Relaxed structures from a DFT study of these cases:
- the reaction Hf(NEtMe)4 → HfC12H32N4* (in which the surface's N-Si bond parts; Hf(NEtMe)4 = tetrakis(ethylmethylamido)hafnium) on amorphous Si3N4 with 4.3 NH2 and 4.3 NH per nm²
- the reaction N-H* + Hf(NEtMe)4 → N-Hf(NEtMe)3* + HNEtMe (Hf(NEtMe)4 = tetrakis(ethylmethylamido)hafnium) on amorphous Si3N4 with 4.3 NH2 and 4.3 NH per nm²
- tetrakis(ethylmethylamido)hafnium adsorbed on amorphous Si3N4 with 4.3 NH2 and 4.3 NH per nm²

They can include metastable forms and reference structures, such as a clean host or a free molecule. Learned potentials proposed many of the starting structures, and made any amorphous part.

A slab (C12H88HfN96Si62), relaxed in r2SCAN+rVV10 with the first 78 atoms held:
259
Lattice="14.8504 0 0 -0.2059 15.6823 0 0 0 32.5" pbc="T T F"
H 13.02 4.703 6
H 5.492 12.544 6
H 11.577 2.737 6.169
H 2.224 5.796 6.18
H 4.048 10.578 6.169
H 9.546 13.637 6.18
H 4.895 0.087 6.398
H 6.408 2.757 6.418
H 12.217 7.928 6.398
H 13.73 10.598 6.418
H 0.223 4.558 6.589
H 7.545 12.399 6.589
H 4.157 3.87 6.727
H 11.479 11.711 6.727
H 0.017 7.137 6.786
H 7.34 14.978 6.786
Si 12.192 3.86 6.898
Si 4.664 11.701 6.898
H 9.923 7.277 7.009
H 2.395 15.118 7.009
H 13.265 0.943 7.178
H 5.736 8.784 7.178
N 12.342 7.451 7.282
N 4.814 15.292 7.282
H 1.965 1.413 7.474
N 8.97 2.868 7.483
N 0.587 4.529 7.536
Si 2.178 5.07 7.478
H 9.287 9.254 7.474
N 1.441 10.709 7.483
N 7.909 12.37 7.536
Si 9.501 12.911 7.478
N 3.631 4.099 7.553
H 8.647 6.42 7.608
H 5.314 6.986 7.606
N 10.953 11.94 7.553
H 1.118 14.262 7.608
H 12.636 14.827 7.606
Si 7.124 2.7 7.714
N 10.98 4.927 7.706
Si 14.446 10.541 7.714
N 3.452 12.768 7.706
N 5.484 6.014 7.828
N 12.807 13.855 7.828
Si 10.975 6.671 7.867
Si 13.918 7.426 7.882
Si 3.447 14.512 7.867
Si 6.389 15.267 7.882
N 8.33 5.551 8.019
N 0.802 13.392 8.019
N 13.073 3.293 8.276
N 5.545 11.134 8.276
N 2.119 1.667 8.433
Si 9.514 4.366 8.401
N 9.441 9.508 8.433
Si 1.986 12.207 8.401
N 6.909 1.189 8.522
Si 13.011 1.568 8.501
N 14.232 9.03 8.522
Si 5.483 9.41 8.501
Si 4.238 5.205 8.708
Si 11.56 13.046 8.708
Si 14.318 4.451 8.774
Si 6.811 5.541 8.783
N 2.79 6.118 8.84
Si 6.79 12.292 8.774
Si 14.133 13.382 8.783
N 10.112 13.959 8.84
Si 9.845 1.893 8.914
N 6.641 3.792 8.904
Si 2.317 9.734 8.914
N 13.964 11.633 8.904
N 11.346 1.037 8.985
N 3.818 8.878 8.985
N 14.023 6.166 9.137
N 6.495 14.007 9.137
N 10.729 7.092 9.543
N 3.201 14.934 9.543
Si 3.169 1.049 9.625
N 14.385 1.145 9.565
Si 0.956 2.167 9.619
Si 10.462 8.858 9.628
N 6.87 8.953 9.568
Si 8.272 10.007 9.617
N 9.865 3.398 9.787
Si 2.984 7.558 9.762
N 2.343 11.218 9.776
Si 10.207 15.389 9.832
N 9.017 0.717 9.878
N 1.541 8.513 9.934
N 0.462 3.77 10.019
N 11.949 9.515 10.005
Si 12.877 10.92 10.037
N 7.757 11.609 9.997
N 4.626 1.763 10.055
Si 5.556 3.21 10.142
Si 7.383 1.169 10.238
Si 14.726 8.902 10.203
N 4.516 4.59 10.3
N 12 12.354 10.339
N 13.738 14.202 10.315
N 6.438 6.307 10.399
N 2.128 1.812 10.819
Si 13.804 6.303 10.85
N 9.457 9.67 10.811
Si 6.304 14.223 10.822
Si 7.092 7.794 10.942
Si 14.312 15.678 10.899
Si 10.999 6.224 11.132
N 14.149 10.298 11.063
Si 3.511 14.091 11.09
N 6.806 2.59 11.163
N 3.956 7.402 11.188
N 13.713 7.926 11.229
N 6.377 0.153 11.258
N 12.521 5.292 11.299
Si 4.978 5.947 11.267
N 5.02 13.203 11.302
H 1.138 6.474 11.434
Si 2.702 11.238 11.427
N 10.831 15.186 11.444
Si 10.16 3.366 11.46
Si 13.043 13.178 11.505
Si 4.933 1.017 11.637
Si 12.283 8.828 11.606
Si 8.048 12.186 11.603
N 7.75 13.828 11.572
N 0.888 15.075 11.628
Si 0.689 4.25 11.69
N 0.36 5.894 11.732
N 8.471 7.204 11.746
N 2.446 12.906 11.708
N 11.709 2.607 11.793
N 4.257 10.524 11.772
N 9.974 5.039 11.851
N 11.118 7.658 12.14
Si 4.571 8.825 12.144
Si 10.044 10.492 12.238
N 9.657 12.159 12.202
N 3.553 15.482 12.158
N 13.674 0.685 12.264
Si 11.922 0.909 12.255
Si 2.636 2.467 12.328
N 6.286 8.612 12.27
N 9.107 2.452 12.437
Si 12.698 3.916 12.402
Si 5.246 11.839 12.397
N 14.476 12.534 12.359
Si 0.995 13.536 12.392
H 7.925 14.313 12.447
N 2.221 4.105 12.498
N 1.598 10.444 12.467
Si -0.051 10.857 12.52
Si 10.436 13.748 12.523
N 14.364 3.39 12.614
N 11.71 10.182 12.558
N 6.912 11.331 12.608
N 4.308 2.28 12.656
Si 7.51 3.022 12.695
Si 8.565 5.696 12.7
N 4.753 5.558 12.936
Si 9.532 7.941 12.891
N 12.087 13.5 12.895
Si 1.927 15.66 12.873
N 7.363 4.633 13.075
Si 14.65 1.788 13.243
H 9.566 1.919 13.167
Si 7.249 9.745 13.242
H 2.008 9.944 13.243
N 1.561 1.526 13.348
H 5.64 5.116 13.283
N 9.013 9.556 13.331
H 1.223 6.417 13.411
H 4.773 2.422 13.547
Si 3.196 5.139 13.482
H 12.062 10.279 13.504
H 2.514 7.417 13.727
N 3.856 8.671 13.73
H 12.405 12.996 13.71
N 9.456 14.287 13.822
N 11.342 0.873 13.899
H 6.992 1.061 13.919
N 2.119 6.473 13.91
N 1.504 14.317 13.881
N 6.822 2.059 14
N 12.242 4.434 13.98
N 9.174 6.705 14.018
N 14.181 10.266 14.023
N 4.644 12.311 13.952
H 11.295 4.763 14.106
H 4.426 13.292 14.058
H 3.984 9.537 14.245
H 9.543 15.216 14.206
H 14.192 6.501 14.312
H 4.321 7.952 14.277
H 11.65 0.05 14.406
H 11.708 1.675 14.402
H 14.601 9.425 14.403
H 8.997 13.616 14.415
H 2.147 13.854 14.508
H 12.537 3.843 14.745
H 5.171 11.973 14.745
H 9.747 6.394 14.787
N 6.569 9.652 14.838
H 14.141 10.962 14.756
N 14.015 1.733 14.858
H 7.16 2.359 14.906
H 5.479 4.07 14.941
H 13.306 7.871 14.963
H 3.374 2.449 15.146
H 1.808 3.236 15.136
H 6.477 8.691 15.149
H 13.877 0.786 15.192
N 3.426 4.588 15.21
C 13.929 7.011 15.24
H 14.615 2.2 15.528
H 7.146 10.127 15.524
C 2.81 3.292 15.554
H 5.2 5.648 15.628
C 4.857 4.611 15.659
H 13.282 6.322 15.803
N 0.259 7.379 16.005
H 2.306 9.381 16.017
Hf 2.042 6.376 16.196
H 0.005 4.454 16.28
H 3.984 9.728 16.464
H 2.743 3.182 16.634
H 13.339 9.468 16.604
C 3.07 9.203 16.775
H 0.142 10.075 16.794
N 3.32 7.774 16.911
H 5.026 2.92 17.012
C 5.101 4.008 17.033
C 14.239 9.408 17.218
H 0.631 3.172 17.315
C 0.309 4.23 17.317
H 6.115 4.264 17.347
H 5.385 7.91 17.267
C -0.089 7.976 17.294
N 1.428 5.087 17.668
C 4.483 7.49 17.741
H 2.724 9.658 17.712
H 13.13 3.699 17.819
H 4.409 4.372 17.794
H 4.635 6.409 17.775
H 14.012 7.354 17.807
H 0.797 7.968 17.947
C 13.923 4.343 18.206
H 13.552 5.368 18.232
H 13.987 9.77 18.218
C 1.981 4.807 18.972
H 2.277 3.749 19.075
H 2.871 5.416 19.148
H 14.136 4.027 19.228
C 4.384 8.017 19.17
H 4.385 9.107 19.199
H 3.468 7.666 19.649
H 1.28 5.027 19.788
H 5.236 7.671 19.758

A slab (C12H88HfN96Si62), relaxed in r2SCAN+rVV10 with the first 78 atoms held:
259
Lattice="14.8504 0 0 -0.2059 15.6823 0 0 0 32.5" pbc="T T F"
H 13.02 4.703 6
H 5.492 12.544 6
H 11.577 2.737 6.169
H 2.224 5.796 6.18
H 4.048 10.578 6.169
H 9.546 13.637 6.18
H 4.895 0.087 6.398
H 6.408 2.757 6.418
H 12.217 7.928 6.398
H 13.73 10.598 6.418
H 0.223 4.558 6.589
H 7.545 12.399 6.589
H 4.157 3.87 6.727
H 11.479 11.711 6.727
H 0.017 7.137 6.786
H 7.34 14.978 6.786
Si 12.192 3.86 6.898
Si 4.664 11.701 6.898
H 9.923 7.277 7.009
H 2.395 15.118 7.009
H 13.265 0.943 7.178
H 5.736 8.784 7.178
N 12.342 7.451 7.282
N 4.814 15.292 7.282
H 1.965 1.413 7.474
N 8.97 2.868 7.483
N 0.587 4.529 7.536
Si 2.178 5.07 7.478
H 9.287 9.254 7.474
N 1.441 10.709 7.483
N 7.909 12.37 7.536
Si 9.501 12.911 7.478
N 3.631 4.099 7.553
H 8.647 6.42 7.608
H 5.314 6.986 7.606
N 10.953 11.94 7.553
H 1.118 14.262 7.608
H 12.636 14.827 7.606
Si 7.124 2.7 7.714
N 10.98 4.927 7.706
Si 14.446 10.541 7.714
N 3.452 12.768 7.706
N 5.484 6.014 7.828
N 12.807 13.855 7.828
Si 10.975 6.671 7.867
Si 13.918 7.426 7.882
Si 3.447 14.512 7.867
Si 6.389 15.267 7.882
N 8.33 5.551 8.019
N 0.802 13.392 8.019
N 13.073 3.293 8.276
N 5.545 11.134 8.276
N 2.119 1.667 8.433
Si 9.514 4.366 8.401
N 9.441 9.508 8.433
Si 1.986 12.207 8.401
N 6.909 1.189 8.522
Si 13.011 1.568 8.501
N 14.232 9.03 8.522
Si 5.483 9.41 8.501
Si 4.238 5.205 8.708
Si 11.56 13.046 8.708
Si 14.318 4.451 8.774
Si 6.811 5.541 8.783
N 2.79 6.118 8.84
Si 6.79 12.292 8.774
Si 14.133 13.382 8.783
N 10.112 13.959 8.84
Si 9.845 1.893 8.914
N 6.641 3.792 8.904
Si 2.317 9.734 8.914
N 13.964 11.633 8.904
N 11.346 1.037 8.985
N 3.818 8.878 8.985
N 14.023 6.166 9.137
N 6.495 14.007 9.137
N 10.729 7.092 9.543
N 3.201 14.934 9.543
Si 3.14 1.027 9.628
N 14.388 1.165 9.56
Si 0.962 2.193 9.616
Si 10.45 8.861 9.633
N 6.854 9.002 9.561
Si 8.276 10.028 9.611
N 9.861 3.392 9.788
Si 2.898 7.545 9.839
N 2.326 11.232 9.79
Si 10.228 15.385 9.842
N 9.031 0.708 9.894
N 1.495 8.554 9.892
N 4.625 1.683 9.998
Si 5.545 3.095 10.04
N 0.448 3.791 9.995
N 11.932 9.535 9.983
Si 12.852 10.94 10.01
N 7.768 11.626 9.992
Si 7.384 1.083 10.216
Si 14.695 8.921 10.216
N 4.678 4.533 10.344
N 6.422 6.381 10.319
N 12 12.375 10.346
N 13.748 14.221 10.32
N 2.15 1.867 10.806
Si 13.796 6.34 10.823
N 9.446 9.688 10.81
Si 6.274 14.183 10.825
Si 14.518 0.029 10.898
Si 6.985 7.867 10.902
N 6.794 2.482 11.093
Si 11.024 6.28 11.111
N 14.05 10.312 11.114
Si 3.496 14.1 11.101
N 13.671 7.949 11.242
N 6.361 0.11 11.254
N 12.504 5.333 11.281
N 4.981 13.165 11.266
Si 10.19 3.421 11.45
Si 5.72 5.365 11.514
N 3.512 7.369 11.457
Si 2.66 11.257 11.451
Si 13.054 13.205 11.516
N 10.856 15.197 11.459
Si 4.93 1.013 11.614
Si 0.704 4.342 11.619
N 0.392 5.977 11.591
N 8.422 7.298 11.63
Si 12.269 8.895 11.607
Si 8.025 12.173 11.615
N 7.718 13.807 11.589
N 0.904 15.144 11.61
N 11.714 2.661 11.829
N 9.961 5.102 11.763
N 4.183 10.503 11.829
N 2.43 12.932 11.766
N 11.073 7.716 12.137
N 3.55 15.514 12.138
N 2.309 4.333 12.236
N 9.632 12.147 12.232
N 13.696 0.74 12.269
Si 11.945 0.946 12.276
Si 2.694 2.668 12.259
N 6.155 8.58 12.267
Si 4.407 8.786 12.27
Si 9.973 10.47 12.273
Si 12.738 3.983 12.403
N 7.161 4.746 12.384
Si 8.519 5.772 12.435
Si 5.211 11.825 12.399
N 14.5 12.572 12.376
Si 0.998 13.623 12.433
N 9.09 2.658 12.516
Si 7.448 3.062 12.544
Si 3.1 5.926 12.543
H 0.524 6.458 12.476
N 1.559 10.471 12.505
Si -0.068 10.89 12.542
Si 10.435 13.742 12.538
H 7.873 14.288 12.472
N 4.344 2.34 12.579
N 14.401 3.465 12.578
N 6.871 11.295 12.574
N 11.631 10.15 12.674
Si 2.145 0.124 12.832
H 12.077 11.055 12.788
N 4.752 5.664 12.899
Si 9.458 7.945 12.856
N 12.073 13.405 12.902
Si 14.699 1.885 13.229
H 9.502 2.071 13.233
Si 7.149 9.716 13.232
H 1.984 9.866 13.202
N 1.623 1.708 13.311
N 8.921 9.524 13.33
H 4.794 2.583 13.455
H 5.083 5.188 13.726
N 2.126 6.476 13.838
H 12.41 13.013 13.79
N 9.441 14.338 13.795
N 11.351 0.92 13.912
N 9.006 6.624 13.889
N 3.783 8.776 13.894
H 13.198 9.87 13.918
N 1.472 14.498 13.872
N 6.753 2.479 14.027
N 12.312 4.559 13.965
N 14.178 10.14 14.021
N 4.79 12.426 13.952
H 11.398 4.967 14.095
H 3.898 12.883 14.067
H 9.56 15.278 14.145
H 6.862 1.491 14.223
H 2.177 7.411 14.209
H 14.679 9.265 14.173
H 11.632 0.093 14.431
H 11.739 1.713 14.415
H 1.629 5.817 14.416
H 4.025 7.949 14.43
H 4.162 9.568 14.403
H 9.042 13.697 14.461
H 9.564 6.253 14.644
H 1.999 14.141 14.654
N 14.053 1.829 14.832
H 7.038 3 14.846
H 12.589 3.998 14.759
N 6.494 9.669 14.832
H 5.032 11.866 14.757
H 12.703 7.136 14.901
H 11.742 8.614 14.878
H 10.467 11.942 14.984
H 0.84 12.285 15.138
H 13.911 0.888 15.181
H 6.338 8.732 15.184
H 2.345 11.372 15.194
H 14.136 14.256 15.372
H 14.64 2.315 15.501
C 12.255 7.913 15.541
H 7.078 10.155 15.503
H 11.168 10.425 15.48
C 11.135 11.491 15.734
N 12.461 12.093 15.733
C 1.568 11.835 15.82
H 11.663 14.035 15.782
H 11.473 7.423 16.144
H 14.585 6.962 16.334
N 13.25 8.586 16.349
C 12.385 13.41 16.341
H 2.04 12.663 16.38
C 13.73 14.109 16.376
Hf 13.755 10.577 16.469
H 3.608 10.046 16.614
H 2.51 8.662 16.678
N 0.912 10.902 16.704
H 10.633 11.581 16.713
H 14.46 13.525 16.946
H 13.647 15.079 16.873
C 14.105 7.647 17.058
C 2.912 9.499 17.254
H 11.979 13.339 17.367
H 0.067 8.204 17.538
H 12.618 6.186 17.688
C 1.779 10.396 17.749
C 13.396 6.814 18.124
H 3.483 9.102 18.096
H 11.567 9.642 18.319
H 2.217 11.239 18.314
H 1.163 9.842 18.464
N 13.294 10.825 18.47
H 14.106 6.156 18.63
H -0.052 12.202 18.848
H 12.935 7.464 18.869
C 12.082 10.272 19.048
H 11.383 11.065 19.362
C 13.931 11.779 19.363
H 13.25 12.623 19.574
H 12.275 9.647 19.932
H 0.181 10.324 20.539
C 14.393 11.195 20.698
H 13.551 10.888 21.321
H 0.111 11.94 21.26

A slab (C12H88HfN96Si62), relaxed in r2SCAN+rVV10 with the first 78 atoms held:
259
Lattice="14.8504 0 0 -0.2059 15.6823 0 0 0 32.5" pbc="T T F"
H 13.02 4.703 6
H 5.492 12.544 6
H 11.577 2.737 6.169
H 2.224 5.796 6.18
H 4.048 10.578 6.169
H 9.546 13.637 6.18
H 4.895 0.087 6.398
H 6.408 2.757 6.418
H 12.217 7.928 6.398
H 13.73 10.598 6.418
H 0.223 4.558 6.589
H 7.545 12.399 6.589
H 4.157 3.87 6.727
H 11.479 11.711 6.727
H 0.017 7.137 6.786
H 7.34 14.978 6.786
Si 12.192 3.86 6.898
Si 4.664 11.701 6.898
H 9.923 7.277 7.009
H 2.395 15.118 7.009
H 13.265 0.943 7.178
H 5.736 8.784 7.178
N 12.342 7.451 7.282
N 4.814 15.292 7.282
H 1.965 1.413 7.474
N 8.97 2.868 7.483
N 0.587 4.529 7.536
Si 2.178 5.07 7.478
H 9.287 9.254 7.474
N 1.441 10.709 7.483
N 7.909 12.37 7.536
Si 9.501 12.911 7.478
N 3.631 4.099 7.553
H 8.647 6.42 7.608
H 5.314 6.986 7.606
N 10.953 11.94 7.553
H 1.118 14.262 7.608
H 12.636 14.827 7.606
Si 7.124 2.7 7.714
N 10.98 4.927 7.706
Si 14.446 10.541 7.714
N 3.452 12.768 7.706
N 5.484 6.014 7.828
N 12.807 13.855 7.828
Si 10.975 6.671 7.867
Si 13.918 7.426 7.882
Si 3.447 14.512 7.867
Si 6.389 15.267 7.882
N 8.33 5.551 8.019
N 0.802 13.392 8.019
N 13.073 3.293 8.276
N 5.545 11.134 8.276
N 2.119 1.667 8.433
Si 9.514 4.366 8.401
N 9.441 9.508 8.433
Si 1.986 12.207 8.401
N 6.909 1.189 8.522
Si 13.011 1.568 8.501
N 14.232 9.03 8.522
Si 5.483 9.41 8.501
Si 4.238 5.205 8.708
Si 11.56 13.046 8.708
Si 14.318 4.451 8.774
Si 6.811 5.541 8.783
N 2.79 6.118 8.84
Si 6.79 12.292 8.774
Si 14.133 13.382 8.783
N 10.112 13.959 8.84
Si 9.845 1.893 8.914
N 6.641 3.792 8.904
Si 2.317 9.734 8.914
N 13.964 11.633 8.904
N 11.346 1.037 8.985
N 3.818 8.878 8.985
N 14.023 6.166 9.137
N 6.495 14.007 9.137
N 10.729 7.092 9.543
N 3.201 14.934 9.543
Si 3.13 1.02 9.638
N 14.382 1.172 9.564
Si 0.958 2.193 9.613
Si 10.45 8.859 9.639
N 6.851 9.003 9.571
Si 8.275 10.025 9.613
N 9.849 3.393 9.786
Si 2.9 7.546 9.847
N 2.309 11.236 9.785
Si 10.219 15.385 9.845
N 9.023 0.717 9.898
N 1.496 8.561 9.903
N 4.611 1.691 9.991
Si 5.523 3.095 10.008
N 0.447 3.792 9.996
N 11.928 9.534 9.984
Si 12.841 10.937 10.006
N 7.768 11.627 9.994
Si 7.369 1.079 10.218
Si 14.689 8.914 10.218
N 4.683 4.54 10.341
N 6.451 6.381 10.317
N 11.998 12.381 10.338
N 13.743 14.237 10.3
N 2.128 1.853 10.81
Si 13.817 6.328 10.827
N 9.438 9.676 10.814
Si 6.289 14.177 10.824
Si 14.517 0.033 10.897
Si 6.983 7.876 10.926
N 6.694 2.457 11.136
Si 11.061 6.285 11.109
N 13.995 10.284 11.148
Si 3.521 14.132 11.115
N 6.356 0.097 11.232
N 13.675 7.932 11.227
N 12.527 5.321 11.291
N 5 13.176 11.299
Si 10.193 3.421 11.442
Si 2.647 11.274 11.438
Si 5.772 5.339 11.496
N 3.516 7.367 11.467
Si 13.078 13.194 11.484
N 10.828 15.195 11.468
Si 4.979 1.075 11.632
Si 0.706 4.328 11.624
N 0.412 5.969 11.606
Si 12.311 8.923 11.623
Si 8.024 12.168 11.619
N 7.741 13.813 11.593
N 0.903 15.149 11.615
N 8.4 7.295 11.703
N 11.712 2.653 11.802
N 9.995 5.103 11.756
N 4.166 10.497 11.773
N 2.457 12.951 11.757
N 11.095 7.721 12.129
N 3.562 15.563 12.143
N 2.315 4.304 12.228
N 9.628 12.129 12.234
N 13.676 0.724 12.272
Si 11.928 0.944 12.269
Si 2.665 2.63 12.276
N 6.146 8.588 12.287
Si 4.405 8.798 12.27
Si 9.972 10.45 12.285
N 14.525 12.579 12.299
Si 12.735 3.961 12.41
N 7.211 4.723 12.359
Si 8.558 5.751 12.428
Si 5.195 11.78 12.372
Si 1.01 13.62 12.409
N 9.093 2.662 12.508
Si 3.121 5.889 12.527
H 0.523 6.448 12.494
N 1.555 10.533 12.527
Si 10.436 13.717 12.531
H 7.85 14.298 12.477
Si 7.447 3.02 12.568
N 14.403 3.446 12.582
Si -0.092 10.894 12.561
N 6.857 11.304 12.574
N 4.311 2.316 12.689
N 11.624 10.153 12.682
Si 2.148 0.107 12.849
H 4.757 3.218 12.837
H 12.065 11.057 12.829
N 4.758 5.483 12.853
Si 9.501 7.934 12.872
N 12.079 13.34 12.858
H 9.49 1.955 13.12
H 1.912 9.765 13.085
Si 14.687 1.86 13.238
N 1.605 1.682 13.326
N 8.921 9.491 13.334
Si 7.163 9.74 13.292
H 5.174 5.601 13.764
H 12.499 13.344 13.774
N 11.295 0.963 13.886
N 2.229 6.46 13.858
N 9.19 6.534 13.929
N 3.76 8.867 13.885
N 9.549 14.259 13.883
N 1.474 14.462 13.872
N 6.863 2.25 13.976
N 12.326 4.433 14.01
N 14.189 10.201 14.008
N 4.665 12.083 14.001
H 3.745 12.5 14.078
H 9.42 15.226 14.132
H 5.885 2.159 14.203
H 10.06 6.064 14.186
H 2.258 7.42 14.163
H 11.38 4.573 14.343
H 3.931 9.789 14.279
H 13.224 10.087 14.266
H 11.658 1.763 14.395
H 9.006 13.607 14.424
H 11.451 0.138 14.452
H 1.76 5.824 14.481
H 4.097 8.172 14.541
H 12.144 8.451 14.647
H 5.312 12.614 14.569
H 2.028 14.081 14.625
H 12.859 3.954 14.725
N 14.066 1.771 14.847
H 7.44 2.261 14.802
H -0.049 10.175 14.807
H 6.858 5.992 14.895
N 6.718 9.759 14.93
H 13.799 0.84 15.138
H 9.523 3.135 15.176
H 8.275 4.387 15.216
H 5.824 10.133 15.205
H 12.006 6.897 15.415
H 5.553 7.072 15.351
H 10.725 10.307 15.392
H 14.71 2.138 15.537
H 7 8.96 15.498
C 11.963 7.975 15.62
C 9.043 3.892 15.818
H 4.964 4.679 15.783
C 6.317 6.384 15.762
H 14.057 8.043 16.137
N 10.624 8.313 16.083
N 10.007 4.842 16.333
C 10.402 9.73 16.271
H 9.335 9.933 16.403
C 5.603 5.235 16.476
Hf 9.316 6.814 16.514
H 8.522 3.344 16.626
H 11.355 3.261 16.581
N 7.249 7.138 16.581
C 13.099 8.336 16.575
H 12.732 5.326 16.759
H 13.135 9.411 16.77
H 6.329 4.536 16.898
H 10.931 10.13 17.149
C 10.973 4.126 17.154
H 4.968 5.595 17.286
H 5.72 8.428 17.274
H 12.991 7.824 17.532
C 12.149 4.969 17.61
C 6.563 7.83 17.66
H 10.473 3.691 18.037
H 11.804 5.834 18.179
H 7.247 8.506 18.172
H 12.807 4.38 18.251
H 6.148 7.15 18.416
N 9.55 6.998 18.539
H 8.254 5.352 18.732
H 11.092 8.373 18.677
C 10.362 7.898 19.335
H 9.075 9.639 19.333
C 8.829 6.043 19.36
H 9.517 5.437 19.97
H 8.114 6.516 20.047
H 10.935 7.32 20.081
C 9.571 8.989 20.057
H 8.809 8.57 20.716
H 10.235 9.605 20.668
